Relaxed structures from a DFT study of SiH(NMe2)3 adsorbed on bare anatase TiO2(101)

They can include metastable forms and reference structures, such as a clean host or a free molecule. Learned potentials proposed many of the starting structures, and made any amorphous part.

A slab (C6H19N3O96SiTi48), relaxed in r2SCAN+rVV10 with the first 36 atoms held:
173
Lattice="11.3252 0 0 0 10.2475 0 0 0 34" pbc="T T F"
O 3.773 1.525 5
O 7.548 1.525 5
O 11.323 1.525 5
O 1.885 6.649 5
O 5.661 6.649 5
O 9.436 6.649 5
O 1.886 3.627 5.66
O 5.661 3.627 5.66
O 9.436 3.627 5.66
O 3.773 8.751 5.66
O 7.548 8.751 5.66
O 11.323 8.751 5.66
Ti 3.774 3.12 5.878
Ti 7.549 3.12 5.878
Ti 11.324 3.12 5.878
Ti 1.886 8.243 5.878
Ti 5.661 8.243 5.878
Ti 9.436 8.243 5.878
Ti 3.773 0.345 6.408
Ti 7.548 0.345 6.408
Ti 11.323 0.345 6.408
O 3.773 5.083 6.402
O 7.548 5.083 6.402
O 11.323 5.083 6.402
Ti 1.885 5.469 6.408
Ti 5.66 5.469 6.408
Ti 9.435 5.469 6.408
O 1.886 10.207 6.402
O 5.661 10.207 6.402
O 9.436 10.207 6.402
O 3.773 2.171 7.378
O 7.549 2.171 7.378
O 11.324 2.171 7.378
O 1.886 7.295 7.378
O 5.661 7.295 7.378
O 9.436 7.295 7.378
O 3.773 10.168 8.448
O 1.887 5.036 8.457
O 5.661 5.036 8.459
O 9.436 5.039 8.454
O 7.549 10.167 8.451
O 11.322 10.167 8.45
Ti 3.775 1.676 9.316
Ti 7.55 1.673 9.32
Ti 11.323 1.673 9.319
Ti 1.884 6.783 9.315
Ti 5.662 6.781 9.316
Ti 9.436 6.795 9.322
O 1.886 2.072 9.369
O 5.662 2.073 9.369
O 9.436 2.074 9.369
O -0.001 7.192 9.373
O 3.773 7.189 9.374
O 7.547 7.191 9.373
O 1.885 8.689 9.934
O 5.661 8.689 9.934
O 9.436 8.689 9.936
O 3.774 3.564 9.955
O 7.55 3.564 9.955
O 11.323 3.565 9.954
Ti 1.886 3.941 10.015
Ti 5.662 3.942 10.018
Ti 9.436 3.954 9.996
Ti 0.001 9.075 9.988
Ti 3.774 9.07 9.982
Ti 7.545 9.075 9.988
O 0.001 0.616 10.843
O 3.776 0.62 10.841
O 7.546 0.616 10.843
O 1.881 5.729 10.846
O 5.664 5.729 10.847
O 9.436 5.734 10.846
O 3.773 8.671 11.94
O 1.891 3.518 11.985
O 5.659 3.519 11.99
O 9.438 3.531 11.971
O 7.552 8.668 11.954
O 11.318 8.667 11.955
Ti 0 0.208 12.807
Ti 3.777 0.219 12.79
Ti 7.549 0.208 12.806
Ti 1.881 5.3 12.795
Ti 5.664 5.296 12.802
Ti 9.435 5.322 12.816
O 1.889 0.596 12.862
O 5.661 0.595 12.867
O 9.437 0.592 12.861
O 3.772 5.697 12.851
O 7.548 5.702 12.863
O 11.322 5.702 12.865
O 1.884 7.202 13.404
O 5.661 7.203 13.403
O 9.435 7.202 13.425
Ti 3.773 7.585 13.439
O 3.776 2.068 13.492
O 7.551 2.075 13.466
O 11.324 2.075 13.466
Ti 9.437 2.483 13.5
Ti 0.004 7.602 13.471
Ti 7.541 7.6 13.469
Ti 1.886 2.458 13.565
Ti 5.665 2.461 13.575
O 0.013 9.367 14.344
O 3.775 9.359 14.326
O 7.539 9.365 14.344
O 1.88 4.245 14.355
O 5.662 4.247 14.363
O 9.429 4.24 14.359
O 0.001 7.137 15.418
O 3.774 7.128 15.374
O 7.54 7.132 15.414
O 1.868 1.997 15.506
O 5.691 2.001 15.515
O 9.44 2.001 15.456
Ti 3.774 8.994 16.294
Ti 1.87 3.842 16.35
Ti 5.66 3.831 16.372
Ti 9.431 3.839 16.405
O 3.768 4.231 16.384
O 7.553 4.235 16.397
O 11.309 4.245 16.378
Ti 0.009 8.981 16.373
Ti 7.548 8.979 16.368
O 1.884 9.38 16.408
O 5.668 9.374 16.412
O 9.441 9.377 16.352
Ti 3.771 6.187 16.873
Ti 7.543 6.189 16.911
Ti 11.321 6.192 16.913
Ti 9.441 1.058 16.956
O 3.777 0.577 17.086
Ti 1.897 1.073 17.125
Ti 5.658 1.06 17.132
O 1.881 5.703 17.128
O 5.659 5.703 17.135
O 7.566 0.54 17.237
O 11.316 0.541 17.245
O 9.433 5.684 17.16
O 3.767 7.792 17.73
O 9.438 2.669 17.831
O 1.848 2.769 17.821
O 5.656 2.756 17.841
O 7.579 7.794 17.785
O 11.306 7.798 17.791
H 3.549 3.696 18.864
H 2.739 8.849 19.19
H 4.845 8.781 19.183
H 6.563 9.099 19.359
H 1.028 9.208 19.36
N 5.362 0.587 19.458
N 2.272 0.666 19.484
C 5.575 9.384 19.715
C 2.023 9.465 19.725
H 7.414 0.932 19.779
H 0.233 1.072 19.81
C 3.797 3.964 19.885
H 4.754 4.505 19.881
H 6.403 2.371 19.979
H 1.291 2.473 20.038
C 6.463 1.303 20.163
C 1.196 1.405 20.202
Si 3.834 1.146 20.252
H 3.022 4.642 20.267
N 3.878 2.779 20.719
H 2.069 9.233 20.797
H 5.516 9.168 20.789
H 6.429 1.107 21.244
H 1.226 1.191 21.278
H 3.839 0.395 21.535
C 4.236 3.123 22.086
H 5.223 3.603 22.129
H 3.505 3.827 22.503
H 4.258 2.24 22.724

A slab (C6H19N3O96SiTi48), relaxed in r2SCAN+rVV10 with the first 36 atoms held:
173
Lattice="11.3252 0 0 0 10.2475 0 0 0 34" pbc="T T F"
O 3.773 1.525 5
O 7.548 1.525 5
O 11.323 1.525 5
O 1.885 6.649 5
O 5.661 6.649 5
O 9.436 6.649 5
O 1.886 3.627 5.66
O 5.661 3.627 5.66
O 9.436 3.627 5.66
O 3.773 8.751 5.66
O 7.548 8.751 5.66
O 11.323 8.751 5.66
Ti 3.774 3.12 5.878
Ti 7.549 3.12 5.878
Ti 11.324 3.12 5.878
Ti 1.886 8.243 5.878
Ti 5.661 8.243 5.878
Ti 9.436 8.243 5.878
Ti 3.773 0.345 6.408
Ti 7.548 0.345 6.408
Ti 11.323 0.345 6.408
O 3.773 5.083 6.402
O 7.548 5.083 6.402
O 11.323 5.083 6.402
Ti 1.885 5.469 6.408
Ti 5.66 5.469 6.408
Ti 9.435 5.469 6.408
O 1.886 10.207 6.402
O 5.661 10.207 6.402
O 9.436 10.207 6.402
O 3.773 2.171 7.378
O 7.549 2.171 7.378
O 11.324 2.171 7.378
O 1.886 7.295 7.378
O 5.661 7.295 7.378
O 9.436 7.295 7.378
O 1.885 5.043 8.45
O 5.661 5.044 8.448
O 9.437 5.043 8.45
O 3.774 10.159 8.458
O 7.548 10.159 8.458
O 11.323 10.162 8.453
Ti 3.772 1.658 9.316
Ti 7.55 1.658 9.316
Ti 11.324 1.67 9.322
Ti 1.885 6.796 9.32
Ti 5.661 6.799 9.317
Ti 9.437 6.796 9.32
O 1.887 2.067 9.373
O 5.661 2.065 9.374
O 9.435 2.067 9.373
O 3.773 7.195 9.369
O 7.549 7.195 9.369
O 11.324 7.197 9.369
O 3.773 3.565 9.934
O 7.549 3.565 9.934
O 11.324 3.565 9.935
Ti 5.661 3.946 9.982
Ti 1.889 3.95 9.987
Ti 9.433 3.95 9.987
O 1.886 8.688 9.954
O 5.661 8.687 9.955
O 9.437 8.688 9.954
Ti 3.773 9.066 10.015
Ti 7.549 9.066 10.016
Ti 11.324 9.077 9.995
O 3.77 0.604 10.847
O 7.553 0.604 10.847
O 11.324 0.61 10.846
O 1.889 5.738 10.843
O 5.661 5.742 10.842
O 9.434 5.738 10.843
O 5.661 3.545 11.94
O 1.882 3.541 11.953
O 9.44 3.541 11.953
O 3.777 8.641 11.987
O 7.545 8.641 11.987
O 11.324 8.653 11.969
Ti 3.77 0.171 12.802
Ti 7.553 0.171 12.802
Ti 11.324 0.195 12.816
Ti 1.888 5.328 12.806
Ti 5.662 5.339 12.791
Ti 9.435 5.328 12.806
O 1.886 0.575 12.863
O 5.661 0.57 12.852
O 9.437 0.575 12.863
O -0.001 5.712 12.861
O 3.776 5.716 12.865
O 7.548 5.716 12.864
O -0.001 2.076 13.423
O 3.773 2.076 13.404
O 7.55 2.076 13.404
Ti 5.662 2.459 13.44
Ti 1.893 2.474 13.467
Ti 9.43 2.474 13.468
O 1.885 7.195 13.463
O 5.662 7.19 13.491
O 9.438 7.196 13.463
Ti -0.001 7.603 13.497
Ti 3.772 7.583 13.566
Ti 7.551 7.583 13.567
O 1.9 4.237 14.343
O 5.662 4.231 14.328
O 9.424 4.237 14.343
O -0.001 9.359 14.359
O 3.771 9.366 14.361
O 7.553 9.367 14.361
O 1.891 2.003 15.413
O 5.661 2 15.375
O 9.431 2.003 15.413
O 0 7.119 15.451
O 3.749 7.117 15.507
O 7.575 7.118 15.506
Ti 5.661 3.863 16.297
O 0 4.241 16.348
Ti 1.89 3.844 16.368
Ti 9.433 3.844 16.368
O 3.77 4.243 16.409
O 7.554 4.243 16.41
Ti -0.001 8.955 16.403
Ti 3.771 8.951 16.373
Ti 7.553 8.951 16.373
O 5.662 9.35 16.384
O 1.878 9.354 16.39
O 9.446 9.354 16.39
Ti 1.889 1.056 16.909
Ti 5.663 1.056 16.873
Ti 9.436 1.056 16.909
Ti 0 6.173 16.949
O 3.773 0.574 17.132
O 7.551 0.574 17.133
O 5.662 5.697 17.083
Ti 3.777 6.179 17.112
Ti 7.548 6.178 17.113
O 0 0.552 17.157
O 1.872 5.654 17.234
O 9.453 5.654 17.233
O 5.662 2.662 17.733
O 1.861 2.662 17.786
O 9.463 2.662 17.787
O 0 7.78 17.828
O 3.756 7.87 17.832
O 7.569 7.871 17.832
H 4.614 3.64 19.246
H 6.718 3.641 19.235
H 2.898 3.987 19.366
H 8.433 3.987 19.382
N 4.121 5.701 19.466
N 7.209 5.702 19.456
H 5.665 7.822 19.608
C 3.881 4.266 19.746
C 7.443 4.268 19.745
H 2.089 6.219 19.699
H 9.24 6.22 19.698
Si 5.665 6.423 20.04
H 3.208 7.533 20.059
H 8.12 7.535 20.053
C 3.047 6.462 20.163
C 8.281 6.463 20.157
H 3.89 4.069 20.824
H 7.416 4.074 20.823
H 3.012 6.195 21.224
H 8.311 6.196 21.219
N 5.671 6.466 21.756
H 5.741 8.562 21.8
H 5.622 4.386 22.074
C 5.742 7.716 22.485
C 5.665 5.317 22.636
H 6.655 7.771 23.094
H 4.884 7.826 23.164
H 4.799 5.34 23.314
H 6.569 5.289 23.262

A slab (C6H19N3O96SiTi48), relaxed in r2SCAN+rVV10 with the first 36 atoms held:
173
Lattice="11.3252 0 0 0 10.2475 0 0 0 34" pbc="T T F"
O 3.773 1.525 5
O 7.548 1.525 5
O 11.323 1.525 5
O 1.885 6.649 5
O 5.661 6.649 5
O 9.436 6.649 5
O 1.886 3.627 5.66
O 5.661 3.627 5.66
O 9.436 3.627 5.66
O 3.773 8.751 5.66
O 7.548 8.751 5.66
O 11.323 8.751 5.66
Ti 3.774 3.12 5.878
Ti 7.549 3.12 5.878
Ti 11.324 3.12 5.878
Ti 1.886 8.243 5.878
Ti 5.661 8.243 5.878
Ti 9.436 8.243 5.878
Ti 3.773 0.345 6.408
Ti 7.548 0.345 6.408
Ti 11.323 0.345 6.408
O 3.773 5.083 6.402
O 7.548 5.083 6.402
O 11.323 5.083 6.402
Ti 1.885 5.469 6.408
Ti 5.66 5.469 6.408
Ti 9.435 5.469 6.408
O 1.886 10.207 6.402
O 5.661 10.207 6.402
O 9.436 10.207 6.402
O 3.773 2.171 7.378
O 7.549 2.171 7.378
O 11.324 2.171 7.378
O 1.886 7.295 7.378
O 5.661 7.295 7.378
O 9.436 7.295 7.378
O 5.661 5.042 8.45
O 9.436 5.041 8.449
O 1.886 5.042 8.45
O -0.001 10.162 8.452
O 3.774 10.16 8.456
O 7.548 10.163 8.452
Ti 3.773 1.661 9.321
Ti 7.548 1.669 9.322
Ti 11.324 1.668 9.321
Ti 1.887 6.794 9.321
Ti 5.66 6.795 9.321
Ti 9.436 6.795 9.321
O 1.886 2.067 9.372
O 5.66 2.067 9.371
O 9.436 2.068 9.37
O -0.001 7.194 9.37
O 3.774 7.194 9.371
O 7.548 7.195 9.37
O 3.773 3.564 9.938
O 7.548 3.565 9.939
O 11.324 3.565 9.939
O 1.887 8.688 9.949
O 5.661 8.688 9.95
O 9.436 8.688 9.947
Ti 1.887 3.949 9.987
Ti 5.659 3.949 9.987
Ti 9.436 3.95 9.986
Ti -0.001 9.074 9.994
Ti 3.774 9.072 10.006
Ti 7.548 9.075 9.992
O 3.773 0.605 10.848
O 7.55 0.609 10.845
O 11.322 0.608 10.845
O 1.89 5.734 10.845
O 5.659 5.734 10.844
O 9.436 5.732 10.842
O 1.886 3.529 11.953
O 5.66 3.53 11.952
O 9.436 3.528 11.955
O 0.003 8.649 11.963
O 3.773 8.643 11.98
O 7.546 8.652 11.963
Ti 3.773 0.172 12.819
Ti 7.548 0.187 12.816
Ti 11.323 0.185 12.812
Ti 1.889 5.316 12.807
Ti 5.66 5.315 12.807
Ti 9.436 5.313 12.808
O 1.886 0.568 12.861
O 5.66 0.57 12.858
O 9.436 0.571 12.862
O 0 5.701 12.856
O 3.774 5.698 12.871
O 7.548 5.701 12.858
O 3.772 2.068 13.424
O 7.549 2.067 13.43
O 11.323 2.066 13.431
O 9.436 7.192 13.432
Ti 1.888 2.464 13.471
Ti 5.657 2.464 13.47
Ti 9.436 2.469 13.478
O 1.888 7.186 13.459
O 5.661 7.188 13.451
Ti 3.775 7.586 13.53
Ti 7.549 7.593 13.487
Ti 11.323 7.588 13.491
O 1.881 4.218 14.341
O 5.666 4.219 14.341
O 9.44 4.223 14.345
O 0 9.349 14.353
O 7.544 9.35 14.356
O 3.775 9.35 14.367
O 1.893 1.973 15.421
O 5.651 1.969 15.414
O 9.435 1.976 15.429
O 7.562 7.104 15.433
O 11.303 7.099 15.433
O 3.785 7.1 15.478
Ti 1.89 3.816 16.362
Ti 5.665 3.815 16.368
Ti 9.44 3.805 16.388
O 3.776 4.203 16.369
O 7.555 4.199 16.367
O 11.32 4.199 16.377
Ti 0 8.938 16.386
Ti 3.77 8.913 16.413
Ti 7.547 8.93 16.399
O 1.888 9.326 16.395
O 5.659 9.315 16.407
O 9.434 9.324 16.395
Ti 1.891 1.037 16.926
Ti 5.657 1.031 16.916
Ti 9.435 1.03 16.928
Ti 7.554 6.149 16.927
Ti 11.318 6.152 16.94
Ti 3.77 6.134 17.014
O 5.677 5.647 17.147
O 1.874 5.654 17.111
O 0 0.531 17.155
O 3.774 0.532 17.168
O 7.547 0.526 17.154
O 9.433 5.641 17.168
O 1.883 2.646 17.794
O 5.684 2.638 17.78
O 9.44 2.633 17.805
O 0.002 7.773 17.797
O 3.754 7.769 17.843
O 7.547 7.75 17.81
H 3.773 5.158 18.938
H 11.215 5.891 19.284
H 0.648 4.264 19.403
H 5.306 6.893 19.584
H 3.84 1.803 19.777
C 0.432 5.189 19.941
H 5 3.093 20.084
H 1.004 7.803 20.165
Si 3.187 5.105 20.343
N 1.633 5.809 20.448
C 4.151 2.561 20.51
H 1.412 2.162 20.687
H 11.036 4.958 20.738
C 5.292 6.934 20.672
N 3.069 3.475 20.814
C 1.417 7.157 20.947
H 6.311 6.749 21.035
H 5.018 7.959 20.959
N 4.377 5.954 21.218
H 2.361 7.585 21.285
H 4.487 2.044 21.419
C 1.925 2.819 21.405
H 1.21 3.549 21.778
H 0.718 7.154 21.793
H 2.247 2.2 22.252
C 4.385 5.9 22.665
H 3.722 5.107 23.018
H 5.394 5.689 23.04
H 4.055 6.848 23.113

A slab (C6H19N3O96SiTi48), relaxed in r2SCAN+rVV10 with the first 36 atoms held:
173
Lattice="11.3252 0 0 0 10.2475 0 0 0 34" pbc="T T F"
O 3.773 1.525 5
O 7.548 1.525 5
O 11.323 1.525 5
O 1.885 6.649 5
O 5.661 6.649 5
O 9.436 6.649 5
O 1.886 3.627 5.66
O 5.661 3.627 5.66
O 9.436 3.627 5.66
O 3.773 8.751 5.66
O 7.548 8.751 5.66
O 11.323 8.751 5.66
Ti 3.774 3.12 5.878
Ti 7.549 3.12 5.878
Ti 11.324 3.12 5.878
Ti 1.886 8.243 5.878
Ti 5.661 8.243 5.878
Ti 9.436 8.243 5.878
Ti 3.773 0.345 6.408
Ti 7.548 0.345 6.408
Ti 11.323 0.345 6.408
O 3.773 5.083 6.402
O 7.548 5.083 6.402
O 11.323 5.083 6.402
Ti 1.885 5.469 6.408
Ti 5.66 5.469 6.408
Ti 9.435 5.469 6.408
O 1.886 10.207 6.402
O 5.661 10.207 6.402
O 9.436 10.207 6.402
O 3.773 2.171 7.378
O 7.549 2.171 7.378
O 11.324 2.171 7.378
O 1.886 7.295 7.378
O 5.661 7.295 7.378
O 9.436 7.295 7.378
O 1.886 5.034 8.452
O 5.661 5.037 8.454
O 9.436 5.037 8.455
O 3.774 10.164 8.45
O 7.549 10.162 8.452
O 11.322 10.163 8.453
Ti 3.778 1.664 9.315
Ti 7.551 1.66 9.318
Ti 11.319 1.661 9.316
Ti 1.885 6.791 9.301
Ti 5.664 6.787 9.314
Ti 9.434 6.783 9.317
O 1.886 2.057 9.384
O 5.662 2.058 9.387
O 9.436 2.057 9.388
O -0.001 7.178 9.388
O 3.773 7.178 9.387
O 7.549 7.18 9.387
O 3.774 3.563 9.937
O 7.549 3.562 9.941
O 11.324 3.562 9.937
O 1.886 8.686 9.926
O 5.661 8.687 9.931
O 9.437 8.687 9.932
Ti 1.885 3.926 9.983
Ti 5.664 3.94 9.99
Ti 9.436 3.942 9.996
Ti 3.774 9.062 9.982
Ti 7.55 9.065 9.99
Ti 11.322 9.063 9.988
O 1.883 5.72 10.849
O 0 0.601 10.857
O 3.773 0.604 10.854
O 7.55 0.599 10.854
O 5.666 5.724 10.855
O 9.433 5.723 10.858
O 3.77 8.64 11.95
O 1.888 3.499 11.978
O 5.655 3.512 11.97
O 9.445 3.511 11.97
O 0 8.637 11.958
O 7.55 8.636 11.962
Ti 1.882 5.318 12.735
Ti 3.788 0.172 12.784
Ti 7.556 0.163 12.795
Ti 11.308 0.167 12.791
Ti 5.665 5.302 12.78
Ti 9.432 5.292 12.796
O 1.888 0.546 12.899
O 5.664 0.545 12.889
O 9.437 0.538 12.894
O -0.001 5.657 12.894
O 3.772 5.661 12.881
O 7.547 5.652 12.904
O 0 2.048 13.446
O 7.552 2.056 13.413
O 1.885 7.177 13.415
O 5.662 7.178 13.408
O 9.434 7.176 13.415
O 3.776 2.046 13.455
Ti 1.886 2.402 13.474
Ti 5.671 2.438 13.475
Ti 9.434 2.45 13.49
Ti 3.775 7.558 13.452
Ti 7.55 7.567 13.48
Ti 11.318 7.562 13.47
O 1.892 4.218 14.383
O 5.649 4.196 14.396
O 9.432 4.189 14.391
O 3.786 9.31 14.361
O 7.55 9.308 14.376
O 11.315 9.309 14.371
O 5.712 1.939 15.432
O 9.419 1.927 15.438
O 7.55 7.042 15.432
O 11.3 7.05 15.424
O 3.793 7.052 15.4
O 1.874 1.951 15.497
Ti 1.874 3.853 16.195
Ti 5.658 3.778 16.312
Ti 3.814 8.87 16.31
Ti 11.28 8.864 16.334
Ti 9.428 3.753 16.362
Ti 7.558 8.855 16.364
O 5.666 9.247 16.447
O 1.89 9.269 16.403
O 0.005 4.109 16.475
O 3.761 4.098 16.494
O 7.538 4.087 16.506
O 9.434 9.234 16.456
Ti 1.881 0.846 16.904
Ti 5.692 0.968 16.905
Ti 9.426 0.988 16.939
Ti 3.784 6.108 16.896
Ti 7.552 6.095 16.933
Ti 11.306 6.11 16.927
O 0.003 0.469 17.14
O 3.779 0.485 17.105
O 1.885 5.608 17.107
O 5.655 5.587 17.137
O 9.436 5.59 17.145
O 7.55 0.468 17.152
O 9.462 2.546 17.837
O 0.016 7.693 17.809
O 3.77 7.683 17.785
O 7.543 7.673 17.818
O 5.576 2.518 17.87
O 1.867 2.622 17.938
H 4.457 2.711 18.913
H 0.096 4.122 18.967
H 2.967 4.751 19.033
H 4.114 0.049 19.516
Si 2.106 2.272 19.475
H 4.684 4.856 19.535
H 3.018 8.94 19.508
N 2.067 0.559 19.637
H 0.628 9.268 19.564
N 3.815 2.942 19.764
C 3.706 4.433 19.77
H 11.291 0.632 19.876
C 3.189 9.922 19.95
C 0.113 4.102 20.056
C 0.798 10.21 20.091
H 10.419 3.869 20.381
H 0.389 5.091 20.444
N 1.034 3.067 20.505
H 3.375 4.767 20.753
H 4.75 1.45 20.943
C 4.567 2.519 20.97
H 5.522 3.043 20.985
H 3.311 9.808 21.037
H 0.826 10.016 21.172
C 0.953 2.769 21.919
H 3.999 2.773 21.866
H 1.615 1.938 22.177
H 11.258 2.481 22.201
H 1.237 3.634 22.535

The free adsorbate (C6H19N3Si), relaxed in r2SCAN+rVV10:
29
C6H19N3Si
Si -0.139 -0.208 0.712
H -0.414 -0.62 2.116
C 0.772 2.211 1.655
N -0.03 1.502 0.683
C -0.457 2.318 -0.43
H 1.719 2.575 1.229
H 1.015 1.556 2.494
H 0.233 3.08 2.05
H -1.069 1.729 -1.113
H 0.393 2.726 -0.998
H -1.056 3.171 -0.084
C -2.803 -0.459 0.088
N -1.433 -0.749 -0.272
C -1.278 -1.269 -1.61
H -2.859 -0.122 1.125
H -3.434 -1.351 -0.01
H -3.242 0.328 -0.543
H -1.843 -2.202 -1.739
H -0.227 -1.479 -1.811
H -1.637 -0.564 -2.375
C 2.297 -0.303 -0.646
N 1.337 -0.934 0.228
C 1.569 -2.347 0.43
H 2.081 0.762 -0.734
H 2.289 -0.736 -1.659
H 3.317 -0.412 -0.254
H 2.574 -2.527 0.833
H 0.845 -2.752 1.14
H 1.481 -2.923 -0.504
